Relaxed crystal structures

LaSc2N3 (P-3m1), relaxed in HSE06:
{"group": "P-3m1", "cell": {"a": 3.349, "c": 8.322}, "sites": [["La", "1a", 0, 0, 0], ["Sc", "2d", "1/3", "2/3", 0.3479], ["N", "1b", 0, 0, 0.5], ["N", "2d", "1/3", "2/3", 0.8049]]}
